Relaxed structures: SrTiO3/CaHfO3 on AgNbO3(001)

Each layer is strained to the substrate's lattice, and an alloy is one ordered cell. In a superlattice, the layers' middles were held while the interfaces relaxed.

Bulk SrTiO3, strained in its (001) plane, started from a⁻a⁻c⁻ tilts (SrTiO3), relaxed in r2SCAN:
{"group": "C2/c", "cell": {"a": 9.559, "b": 5.555, "c": 5.555, "beta": 125.53}, "sites": [["O", "4e", 0, 0.2262, 0.25], ["O", "8f", 0.238, 0.4999, 0.7381], ["Sr", "4e", 0, 0.2501, 0.75], ["Ti", "4d", 0.25, 0.25, 0.5]]}

A superlattice of the two layers (11 Ca, 11 Hf, 72 O, 13 Sr and 13 Ti atoms), relaxed in r2SCAN:
120
Lattice="5.555 0 0 0 5.555 0 0 0 47.4152" pbc="T T T"
Ti 2.713 2.76 0.103
Hf 0.016 5.531 0.081
O 3.904 1.218 0.356
O 4.356 3.916 0.368
Ca 2.809 5.308 1.943
Ca 5.503 2.552 1.951
O 2.29 2.931 1.991
O 0.521 0.192 2.056
O 3.829 1.047 3.594
O 4.489 3.833 3.59
Hf 2.791 2.768 4.033
Hf 5.533 5.553 4.051
O 1.095 1.667 4.474
O 1.674 4.436 4.456
Ca 2.706 0.251 6.025
O 3.344 2.57 6.035
Ca 0.066 3.03 6.033
O 4.981 5.346 6.046
O 1.086 1.688 7.611
O 1.691 4.466 7.611
Hf 0 0 8.049
Hf 2.777 2.777 8.049
O 3.864 1.089 8.487
O 4.469 3.867 8.487
O 0.559 0.2 10.061
Ca 5.498 2.522 10.061
O 2.218 2.978 10.061
Ca 2.834 5.3 10.061
O 3.864 1.089 11.636
O 4.469 3.867 11.636
Hf 0 0 12.074
Hf 2.777 2.777 12.074
O 1.086 1.688 12.511
O 1.691 4.466 12.511
Ca 2.721 0.255 14.086
O 3.337 2.577 14.086
Ca 0.057 3.033 14.086
O 4.996 5.355 14.086
O 1.09 1.685 15.64
O 1.682 4.464 15.664
Hf 5.548 0.011 16.094
Hf 2.775 2.779 16.094
O 3.856 1.09 16.539
O 4.464 3.874 16.547
O 0.545 0.24 18.103
Ca 5.479 2.55 18.142
O 2.218 2.95 18.101
Ca 2.827 5.302 18.143
O 3.86 1.112 19.748
O 4.445 3.905 19.727
Hf 0.028 0.01 20.099
Hf 2.733 2.779 20.105
O 1.751 4.547 20.361
O 1.009 1.778 20.567
Sr 2.764 0.135 22.237
O 3.179 2.759 22.172
O 5.264 5.375 22.179
Ca 5.545 2.957 22.314
O 1.281 1.464 23.874
O 1.456 4.195 23.932
Ti 5.534 0.105 24.077
Ti 2.806 2.884 24.08
O 4.107 1.301 24.251
O 4.217 4.088 24.304
O 0.215 0.002 26.029
O 2.595 2.73 26.032
Sr 2.774 0.027 26.072
Sr 0.002 2.806 26.058
O 4.22 1.397 27.867
O 4.164 4.176 27.851
Ti 5.529 0.032 27.967
Ti 2.737 2.803 27.973
O 1.438 1.348 28.105
O 1.39 4.124 28.083
Sr 2.771 0.002 29.931
O 2.935 2.776 29.917
Sr 5.543 2.782 29.924
O 5.421 5.541 29.915
O 1.385 1.392 31.766
O 1.392 4.17 31.766
Ti 0 0 31.858
Ti 2.777 2.777 31.858
O 4.163 1.385 31.95
O 4.17 4.163 31.95
O 0.131 0 33.803
Sr 0 2.776 33.803
O 2.647 2.778 33.803
Sr 2.778 5.554 33.803
Ti 0 0 35.747
O 4.163 1.385 35.655
Ti 2.777 2.777 35.747
O 4.17 4.163 35.655
O 1.385 1.392 35.839
O 1.392 4.17 35.839
Sr 2.777 0.001 37.692
O 5.424 0 37.692
Sr 0 2.779 37.692
O 2.908 2.777 37.692
O 1.422 1.336 39.532
O 1.355 4.115 39.53
Ti 0.006 0.072 39.628
Ti 2.772 2.85 39.649
O 4.208 1.407 39.739
O 4.129 4.187 39.737
Sr 2.778 0.072 41.564
O 2.616 2.766 41.577
Sr 0.003 2.851 41.563
O 0.167 5.536 41.576
O 4.177 1.392 43.376
O 4.164 4.167 43.379
Ti 5.547 0.106 43.501
O 1.378 1.396 43.645
Ti 2.79 2.886 43.555
O 1.406 4.174 43.652
Sr 2.773 0.109 45.405
Sr 5.552 2.868 45.397
O 5.318 5.536 45.443
O 3.019 2.755 45.481
O 1.189 1.685 47.224
O 1.688 4.391 47.237
